Relaxed structures from a DFT study of ethylene glycol adsorbed on hydroxylated α-Al2O3(0001), with 15.3 bridging OH per nm²

They can include metastable forms and reference structures, such as a clean host or a free molecule. Learned potentials proposed many of the starting structures, and made any amorphous part.

The free adsorbate (C2H6O2), relaxed in r2SCAN+rVV10:
10
C2H6O2
O 1.435 -0.895 0.373
C 0.346 -0.716 -0.516
C -0.713 0.177 0.082
O -0.085 1.437 0.322
H 1.697 -0.011 0.652
H -0.07 -1.705 -0.716
H 0.685 -0.284 -1.468
H -1.076 -0.258 1.02
H -1.554 0.282 -0.615
H -0.665 1.973 0.866

A slab (Al49C2H27O86), relaxed in r2SCAN+rVV10 with the first 35 atoms held:
164
Lattice="12.5758 0 0 -6.2879 10.891 0 0 0 28" pbc="T T F"
Al 0.001 0 5
Al 8.085 1.556 5
Al 3.594 3.112 5
Al -0.897 4.668 5
Al 7.187 6.224 5
Al 2.696 7.78 5
Al -1.796 9.335 5
O 11.002 0.59 5.137
O 1.299 1.069 5.137
O 3.871 1.453 5.137
O 6.511 2.146 5.137
O 9.383 2.625 5.137
O -0.621 3.009 5.137
O 2.019 3.702 5.137
O 4.892 4.181 5.137
O 7.464 4.565 5.137
O -2.472 5.258 5.137
O 0.401 5.737 5.137
O 2.972 6.121 5.137
O 5.612 6.814 5.137
O -4.091 7.293 5.137
O -1.519 7.677 5.137
O 1.121 8.369 5.137
O 3.994 8.848 5.137
O 6.565 9.233 5.137
O -3.37 9.925 5.137
O -0.498 10.404 5.137
O 2.074 10.789 5.137
Al 5.391 1.038 6.002
Al 0.899 2.594 6.002
Al 8.984 4.149 6.002
Al 4.492 5.705 6.002
Al 0.001 7.261 6.002
Al -4.49 8.817 6.002
Al 3.594 10.373 6.002
Al 2.696 0.518 6.281
Al 10.78 2.075 6.28
Al 6.289 3.631 6.281
Al 1.797 5.187 6.281
Al -2.694 6.743 6.281
Al 5.39 8.298 6.283
Al 0.899 9.854 6.281
O 4.277 0.065 7.28
O 6.79 0.559 7.278
O 9.599 0.932 7.281
O -0.217 1.62 7.279
O 2.297 2.115 7.277
O 5.107 2.49 7.279
O 7.868 3.177 7.281
O 10.381 3.671 7.277
O 0.614 4.044 7.277
O 3.379 4.734 7.28
O 5.89 5.227 7.28
O 8.698 5.601 7.279
O -1.115 6.289 7.278
O 1.4 6.782 7.28
O 4.207 7.156 7.284
O 6.969 7.845 7.282
O -3.093 8.338 7.278
O -0.283 8.711 7.279
O 2.48 9.4 7.283
O 4.992 9.895 7.282
O -4.775 10.267 7.278
Al 3.594 3.111 8.147
Al -0.898 4.666 8.148
Al 0.004 0 8.151
Al 8.086 1.554 8.15
Al 7.187 6.224 8.152
Al 2.695 7.778 8.157
Al -1.796 9.334 8.152
Al 5.388 1.036 8.612
Al 0.899 2.595 8.609
Al 8.979 4.152 8.609
Al 4.488 5.706 8.614
Al -0.003 7.262 8.611
Al -4.493 8.819 8.613
Al 3.593 10.371 8.614
O 8.364 0.119 9.468
O 11.185 0.48 9.479
O 1.108 0.96 9.461
O 3.869 1.674 9.458
O 6.698 2.032 9.466
O 9.194 2.521 9.464
O -0.628 3.226 9.457
O 2.212 3.599 9.458
O 4.709 4.076 9.471
O 7.462 4.789 9.465
O -2.291 5.146 9.465
O 0.209 5.628 9.458
O 2.97 6.336 9.477
O 5.795 6.701 9.472
O 8.296 7.188 9.466
O -1.521 7.9 9.462
O 1.307 8.255 9.469
O 3.808 8.742 9.473
O 6.562 9.456 9.466
O -3.187 9.814 9.466
O -0.68 10.298 9.465
Al 2.698 0.514 10.402
Al 10.77 2.077 10.379
Al 6.297 3.629 10.387
Al 1.784 5.178 10.389
Al -2.695 6.744 10.387
Al 5.391 8.299 10.394
Al 0.901 9.848 10.39
Al 12.563 0.018 10.721
Al 8.063 1.571 10.721
Al 3.59 3.112 10.709
Al -0.924 4.693 10.718
Al 7.163 6.246 10.725
Al 2.673 7.789 10.734
Al -1.817 9.358 10.722
O 2.434 2.016 11.547
H 0.341 2.219 11.498
O 0.611 4.21 11.545
O 6.948 0.439 11.617
O 9.611 1.107 11.576
O -0.384 1.576 11.631
O 5.13 2.644 11.554
O 7.668 3.096 11.629
O -2.052 3.558 11.602
H 8.421 3.712 11.647
O 3.194 4.632 11.649
O 6.039 5.109 11.612
O 8.703 5.768 11.57
O -1.328 6.211 11.623
O 1.537 6.657 11.592
H -0.573 6.824 11.646
O 4.218 7.321 11.576
O 6.764 7.769 11.629
O -2.948 8.225 11.604
O -0.278 8.879 11.571
O 2.273 9.313 11.635
O 5.149 9.791 11.624
O -4.769 10.447 11.579
O -2.222 10.872 11.624
H 4.801 0.613 11.663
H 3.939 5.263 11.665
H 7.519 8.382 11.652
H 3.031 9.922 11.66
H 7.353 0.145 12.436
H -1.671 3.303 12.444
H 6.435 4.821 12.438
H -2.563 7.95 12.44
H 5.556 9.498 12.443
H 9.741 1.399 12.477
H 2.469 1.799 12.484
H 5.313 2.838 12.472
H 0.781 4.324 12.49
H 8.871 6.034 12.473
H 1.754 6.424 12.497
H 4.376 7.575 12.485
H -0.126 9.154 12.475
H -4.586 10.675 12.494
H 2.551 4.358 13.183
H 0.464 1.543 13.31
O 1.911 4.369 13.94
O 1.176 1.371 13.956
H 3.175 2.893 14.675
C 2.218 3.379 14.907
C 1.144 2.313 15.022
H 0.163 2.799 15.082
H 2.322 3.866 15.885
H 1.304 1.762 15.955

A slab (Al49C2H27O86), relaxed in r2SCAN+rVV10 with the first 35 atoms held:
164
Lattice="12.5758 0 0 -6.2879 10.891 0 0 0 28" pbc="T T F"
Al 0.001 0 5
Al 8.085 1.556 5
Al 3.594 3.112 5
Al -0.897 4.668 5
Al 7.187 6.224 5
Al 2.696 7.78 5
Al -1.796 9.335 5
O 11.002 0.59 5.137
O 1.299 1.069 5.137
O 3.871 1.453 5.137
O 6.511 2.146 5.137
O 9.383 2.625 5.137
O -0.621 3.009 5.137
O 2.019 3.702 5.137
O 4.892 4.181 5.137
O 7.464 4.565 5.137
O -2.472 5.258 5.137
O 0.401 5.737 5.137
O 2.972 6.121 5.137
O 5.612 6.814 5.137
O -4.091 7.293 5.137
O -1.519 7.677 5.137
O 1.121 8.369 5.137
O 3.994 8.848 5.137
O 6.565 9.233 5.137
O -3.37 9.925 5.137
O -0.498 10.404 5.137
O 2.074 10.789 5.137
Al 5.391 1.038 6.002
Al 0.899 2.594 6.002
Al 8.984 4.149 6.002
Al 4.492 5.705 6.002
Al 0.001 7.261 6.002
Al -4.49 8.817 6.002
Al 3.594 10.373 6.002
Al 2.696 0.52 6.281
Al 10.78 2.076 6.281
Al 6.289 3.631 6.28
Al 1.797 5.187 6.283
Al -2.693 6.742 6.281
Al 5.391 8.298 6.28
Al 0.898 9.855 6.281
O 4.275 0.065 7.28
O 6.788 0.559 7.273
O 9.598 0.931 7.279
O -0.217 1.621 7.283
O 2.295 2.115 7.279
O 5.103 2.49 7.276
O 7.868 3.179 7.275
O 10.384 3.671 7.278
O 0.613 4.044 7.284
O 3.375 4.734 7.281
O 5.89 5.227 7.277
O 8.701 5.601 7.278
O -1.113 6.289 7.283
O 1.399 6.783 7.282
O 4.208 7.157 7.28
O 6.972 7.845 7.28
O -3.09 8.338 7.279
O -0.281 8.711 7.281
O 2.479 9.399 7.279
O 4.992 9.894 7.279
O -4.773 10.269 7.279
Al 8.082 1.556 8.147
Al 7.189 6.221 8.149
Al -6.286 10.889 8.147
Al 3.593 3.11 8.151
Al -0.899 4.668 8.157
Al 2.696 7.78 8.151
Al -1.791 9.335 8.153
Al 5.387 1.038 8.61
Al 0.892 2.595 8.616
Al 8.981 4.149 8.611
Al 4.489 5.704 8.61
Al 0.001 7.261 8.617
Al -4.486 8.815 8.609
Al 3.587 10.378 8.61
O 8.349 0.113 9.454
O 11.19 0.474 9.477
O 1.112 0.965 9.473
O 3.868 1.677 9.461
O 6.691 2.04 9.451
O 9.191 2.517 9.452
O -0.627 3.223 9.479
O 2.201 3.59 9.471
O 4.702 4.077 9.464
O 7.462 4.79 9.46
O -2.286 5.145 9.467
O 0.215 5.629 9.473
O 2.971 6.346 9.465
O 5.798 6.701 9.463
O 8.302 7.187 9.466
O -1.515 7.898 9.471
O 1.306 8.26 9.482
O 3.81 8.748 9.467
O 6.569 9.454 9.458
O -3.183 9.811 9.467
O -0.685 10.297 9.465
Al 2.706 0.517 10.385
Al 10.758 2.067 10.399
Al 6.288 3.628 10.382
Al 1.797 5.185 10.392
Al -2.69 6.737 10.39
Al 5.396 8.294 10.369
Al 0.893 9.863 10.404
Al -0.008 0.014 10.712
Al 8.053 1.574 10.714
Al 3.57 3.133 10.724
Al -0.921 4.678 10.735
Al 7.167 6.238 10.72
Al 2.68 7.795 10.72
Al -1.813 9.352 10.724
O 9.59 1.095 11.533
O 6.921 0.455 11.586
H 4.836 0.593 11.639
O 2.448 1.996 11.614
O 5.111 2.658 11.562
O 7.655 3.099 11.614
O 10.511 3.552 11.591
H 8.414 3.706 11.636
O 0.624 4.208 11.575
O 3.171 4.655 11.629
O 6.038 5.113 11.607
H 3.93 5.263 11.648
O 8.706 5.768 11.568
O -1.321 6.202 11.635
O 1.557 6.673 11.619
O 4.227 7.323 11.56
O 6.773 7.766 11.624
O -2.938 8.221 11.613
H 7.541 8.364 11.633
O -0.271 8.893 11.594
O 2.316 9.334 11.631
O 5.178 9.77 11.63
H 3.048 9.975 11.554
O -4.757 10.429 11.563
O -2.213 10.877 11.624
O -0.414 1.522 11.662
H 0.327 2.156 11.679
H -0.567 6.815 11.668
H 2.854 1.71 12.435
H 6.434 4.817 12.43
H 1.95 6.374 12.442
H -2.542 7.937 12.44
H 5.67 9.402 12.37
H 7.221 0.328 12.497
H 9.703 1.267 12.481
H 5.294 2.891 12.472
H -1.867 3.321 12.5
H 0.781 4.452 12.486
H 8.87 6.021 12.476
H 4.406 7.567 12.467
H -0.144 9.224 12.485
H -4.569 10.673 12.469
H 11.415 1.264 13.275
H 2.24 9.941 13.377
O 10.737 1.346 13.984
H 4.556 10.167 13.987
O 1.921 10.615 14.01
C 10.56 0.103 14.649
C 2.833 10.801 15.08
H 11.196 0.058 15.545
H 8.781 0.794 15.623
H 2.799 9.946 15.771

A slab (Al49C2H27O86), relaxed in r2SCAN+rVV10 with the first 35 atoms held:
164
Lattice="12.5758 0 0 -6.2879 10.891 0 0 0 28" pbc="T T F"
Al 0.001 0 5
Al 8.085 1.556 5
Al 3.594 3.112 5
Al -0.897 4.668 5
Al 7.187 6.224 5
Al 2.696 7.78 5
Al -1.796 9.335 5
O 11.002 0.59 5.137
O 1.299 1.069 5.137
O 3.871 1.453 5.137
O 6.511 2.146 5.137
O 9.383 2.625 5.137
O -0.621 3.009 5.137
O 2.019 3.702 5.137
O 4.892 4.181 5.137
O 7.464 4.565 5.137
O -2.472 5.258 5.137
O 0.401 5.737 5.137
O 2.972 6.121 5.137
O 5.612 6.814 5.137
O -4.091 7.293 5.137
O -1.519 7.677 5.137
O 1.121 8.369 5.137
O 3.994 8.848 5.137
O 6.565 9.233 5.137
O -3.37 9.925 5.137
O -0.498 10.404 5.137
O 2.074 10.789 5.137
Al 5.391 1.038 6.002
Al 0.899 2.594 6.002
Al 8.984 4.149 6.002
Al 4.492 5.705 6.002
Al 0.001 7.261 6.002
Al -4.49 8.817 6.002
Al 3.594 10.373 6.002
Al 2.695 0.519 6.281
Al 10.78 2.074 6.281
Al 6.289 3.631 6.282
Al 1.798 5.187 6.28
Al -2.695 6.743 6.28
Al 5.39 8.299 6.282
Al 0.9 9.854 6.281
O 4.275 0.066 7.282
O 6.789 0.559 7.279
O 9.599 0.933 7.279
O -0.215 1.62 7.28
O 2.298 2.115 7.28
O 5.106 2.489 7.28
O 7.869 3.177 7.281
O 10.381 3.672 7.276
O 0.617 4.044 7.277
O 3.377 4.732 7.282
O 5.89 5.226 7.28
O 8.698 5.601 7.279
O -1.116 6.291 7.274
O 1.4 6.783 7.277
O 4.207 7.155 7.281
O 6.97 7.844 7.282
O -3.092 8.338 7.28
O -0.285 8.712 7.279
O 2.48 9.401 7.279
O 4.993 9.893 7.279
O -4.774 10.268 7.28
Al -0.897 4.668 8.14
Al 8.089 1.555 8.153
Al 3.594 3.11 8.15
Al 7.187 6.221 8.152
Al 2.695 7.78 8.153
Al -1.796 9.335 8.151
Al -6.288 10.889 8.154
Al 5.39 1.038 8.611
Al 0.894 2.593 8.613
Al 8.981 4.149 8.613
Al 4.488 5.707 8.613
Al -0.001 7.264 8.607
Al -4.495 8.817 8.613
Al 3.593 10.372 8.615
O 0.205 5.63 9.447
O 8.362 0.12 9.465
O 11.186 0.477 9.471
O 1.115 0.966 9.468
O 3.87 1.675 9.465
O 6.695 2.033 9.468
O 9.197 2.519 9.466
O -0.631 3.227 9.452
O 2.207 3.589 9.474
O 4.704 4.077 9.474
O 7.463 4.789 9.465
O -2.289 5.155 9.463
O 2.967 6.337 9.469
O 5.796 6.7 9.471
O 8.298 7.188 9.469
O -1.518 7.895 9.471
O 1.306 8.262 9.458
O 3.807 8.74 9.469
O 6.564 9.456 9.466
O -3.186 9.811 9.47
O -0.684 10.298 9.466
Al 2.695 0.516 10.386
Al 10.779 2.072 10.406
Al 6.295 3.629 10.387
Al 1.784 5.187 10.384
Al -2.697 6.739 10.389
Al 5.389 8.296 10.394
Al 0.903 9.85 10.385
Al 12.554 0.021 10.725
Al 8.064 1.574 10.724
Al 3.579 3.124 10.72
Al -0.92 4.67 10.695
Al 7.165 6.244 10.725
Al 2.67 7.793 10.729
Al -1.816 9.354 10.722
O 0.62 4.208 11.537
O 6.939 0.441 11.611
H 4.831 0.593 11.645
O 9.6 1.1 11.579
O -0.425 1.537 11.63
O 2.464 1.998 11.631
O 5.121 2.651 11.567
O 7.665 3.097 11.628
O -2.054 3.563 11.586
H 8.426 3.702 11.647
O 6.044 5.109 11.615
O 8.711 5.772 11.572
O 1.516 6.673 11.56
H -0.538 6.817 11.608
O 4.212 7.313 11.568
O 6.763 7.764 11.632
O -2.937 8.217 11.61
O -0.278 8.88 11.573
O 2.27 9.316 11.63
O 5.139 9.777 11.608
O -4.766 10.436 11.571
O -2.216 10.876 11.63
H 0.307 2.175 11.672
O 3.183 4.644 11.655
H 3.925 5.277 11.659
O -1.292 6.198 11.651
H 7.512 8.383 11.654
H 3.025 9.929 11.657
H 7.345 0.156 12.433
H 2.902 1.673 12.422
H 0.728 4.527 12.438
H 6.446 4.821 12.438
H -2.557 7.949 12.449
H 5.517 9.496 12.445
H 9.775 1.385 12.476
H 5.306 2.894 12.473
H -1.738 3.415 12.485
H 8.86 6.012 12.486
H 1.656 6.461 12.489
H 4.365 7.545 12.483
H -0.113 9.162 12.472
H -4.614 10.713 12.474
H 2.45 4.737 13.278
H -1.044 5.387 13.417
O 1.832 5.175 13.911
O -1.119 4.661 14.064
H 1.098 3.273 14.329
C 1.192 4.262 14.795
C -0.189 4.788 15.13
H -0.103 5.832 15.454
H 1.773 4.16 15.721
H -0.593 4.208 15.964

A slab (Al49C2H27O86), relaxed in r2SCAN+rVV10 with the first 35 atoms held:
164
Lattice="12.5758 0 0 -6.2879 10.891 0 0 0 28" pbc="T T F"
Al 0.001 0 5
Al 8.085 1.556 5
Al 3.594 3.112 5
Al -0.897 4.668 5
Al 7.187 6.224 5
Al 2.696 7.78 5
Al -1.796 9.335 5
O 11.002 0.59 5.137
O 1.299 1.069 5.137
O 3.871 1.453 5.137
O 6.511 2.146 5.137
O 9.383 2.625 5.137
O -0.621 3.009 5.137
O 2.019 3.702 5.137
O 4.892 4.181 5.137
O 7.464 4.565 5.137
O -2.472 5.258 5.137
O 0.401 5.737 5.137
O 2.972 6.121 5.137
O 5.612 6.814 5.137
O -4.091 7.293 5.137
O -1.519 7.677 5.137
O 1.121 8.369 5.137
O 3.994 8.848 5.137
O 6.565 9.233 5.137
O -3.37 9.925 5.137
O -0.498 10.404 5.137
O 2.074 10.789 5.137
Al 5.391 1.038 6.002
Al 0.899 2.594 6.002
Al 8.984 4.149 6.002
Al 4.492 5.705 6.002
Al 0.001 7.261 6.002
Al -4.49 8.817 6.002
Al 3.594 10.373 6.002
Al 2.696 0.519 6.28
Al 10.779 2.075 6.28
Al 6.288 3.631 6.281
Al 1.798 5.187 6.282
Al -2.694 6.743 6.281
Al 5.39 8.297 6.281
Al 0.899 9.854 6.281
O 4.276 0.065 7.281
O 6.789 0.559 7.278
O 9.598 0.933 7.279
O -0.217 1.621 7.28
O 2.297 2.115 7.279
O 5.106 2.488 7.279
O 7.868 3.177 7.28
O 10.383 3.67 7.279
O 0.614 4.044 7.28
O 3.377 4.733 7.281
O 5.89 5.226 7.278
O 8.699 5.6 7.279
O -1.114 6.289 7.281
O 1.399 6.783 7.279
O 4.208 7.157 7.279
O 6.971 7.844 7.279
O -3.092 8.338 7.278
O -0.283 8.712 7.279
O 2.479 9.401 7.282
O 4.991 9.896 7.277
O -4.774 10.268 7.277
Al 8.085 1.555 8.148
Al -6.285 10.889 8.141
Al 3.595 3.11 8.153
Al -0.897 4.667 8.151
Al 7.186 6.222 8.152
Al 2.697 7.778 8.153
Al -1.795 9.334 8.152
Al 5.385 1.037 8.613
Al 0.897 2.594 8.611
Al 8.979 4.153 8.611
Al 4.489 5.705 8.613
Al -0.002 7.262 8.613
Al -4.492 8.816 8.611
Al 3.591 10.372 8.612
O 8.363 0.122 9.467
O 11.183 0.485 9.47
O 1.111 0.962 9.466
O 3.866 1.675 9.465
O 6.694 2.034 9.466
O 9.196 2.523 9.465
O -0.622 3.227 9.47
O 2.202 3.589 9.468
O 4.704 4.074 9.466
O 7.461 4.787 9.463
O -2.287 5.144 9.468
O 0.215 5.63 9.466
O 2.971 6.344 9.465
O 5.795 6.701 9.467
O 8.299 7.186 9.465
O -1.521 7.899 9.464
O 1.305 8.258 9.47
O 3.807 8.744 9.467
O 6.559 9.453 9.453
O -3.186 9.813 9.467
O -0.683 10.299 9.466
Al 2.698 0.515 10.397
Al 10.772 2.077 10.383
Al 6.286 3.629 10.389
Al 1.8 5.185 10.389
Al -2.694 6.741 10.39
Al 5.391 8.294 10.397
Al 0.899 9.852 10.39
Al 12.56 0.003 10.696
Al 8.058 1.576 10.716
Al 3.57 3.13 10.726
Al -0.917 4.691 10.721
Al 7.164 6.243 10.722
Al 2.674 7.799 10.726
Al -1.818 9.355 10.724
O 6.938 0.444 11.609
O 9.601 1.118 11.587
O -0.402 1.538 11.636
O 2.437 2 11.606
H 0.356 2.154 11.632
O 5.112 2.653 11.567
O 7.661 3.096 11.626
O -2.04 3.555 11.61
H 8.405 3.722 11.645
O 0.621 4.208 11.57
O 3.169 4.652 11.628
O 6.036 5.111 11.606
O 8.705 5.764 11.568
O -1.321 6.208 11.628
O 1.547 6.666 11.61
O 4.213 7.324 11.573
O 6.762 7.761 11.624
O -2.945 8.223 11.608
O -0.276 8.879 11.569
O 2.274 9.323 11.631
O 5.141 9.784 11.593
H 3.031 9.933 11.648
O -4.771 10.433 11.556
O -2.219 10.875 11.628
H 4.819 0.601 11.654
H 3.923 5.266 11.653
H -0.571 6.826 11.654
H 7.51 8.381 11.655
H 7.329 0.162 12.44
H 6.414 4.836 12.444
H 1.936 6.386 12.442
H -2.566 7.948 12.445
H 9.682 1.47 12.473
H 2.794 1.716 12.45
H 5.28 2.897 12.476
H -1.658 3.307 12.454
H 0.792 4.467 12.476
H 8.868 6.023 12.475
H 4.393 7.588 12.476
H -0.113 9.132 12.477
H 5.512 9.589 12.46
H -4.633 10.599 12.489
H -0.433 0.823 13.206
O 12.201 0.285 14.03
H 3.923 10.542 13.984
C 10.91 0.216 14.619
H 10.504 1.226 14.78
H 5.139 9.392 15.784
C 4.784 10.42 15.954
H 0.155 0.442 16.232
H 3.827 10.37 16.476
O 11.969 0.239 16.787
